Relaxed structures from a DFT study of gaseous TaMeCl4; name: tetrachloro(methyl)tantalum

They can include metastable forms and fragments. An ion may have rearranged or come apart. Learned potentials proposed many of the starting structures.

The cation of TaMeCl4 (1 C, 4 Cl, 3 H and 1 Ta atoms, charge +1, doublet), relaxed in ωB97X-D3(BJ):
9
pbc="F F F"
Ta 0.311 0.29 -1.102
C -0.416 -0.39 1.474
H -0.601 0.61 1.851
H 0.504 -0.884 1.768
H -1.273 -1.011 1.233
Cl 0.891 0.841 -3.164
Cl 0.481 -1.924 -1.16
Cl 1.853 1.359 0.086
Cl -1.75 1.109 -0.986

The anion of TaMeCl4 (1 C, 4 Cl, 3 H and 1 Ta atoms, charge -1, doublet), relaxed in ωB97X-D3(BJ):
9
pbc="F F F"
Ta -0.558 -0.617 -0.294
C 0.79 0.876 0.454
H 1.219 1.285 -0.475
H 0.296 1.697 0.981
H 1.613 0.471 1.049
Cl 1.226 -2.245 -0.18
Cl -1.658 -1.678 1.488
Cl -2.308 1.048 -0.394
Cl -0.62 -0.838 -2.63
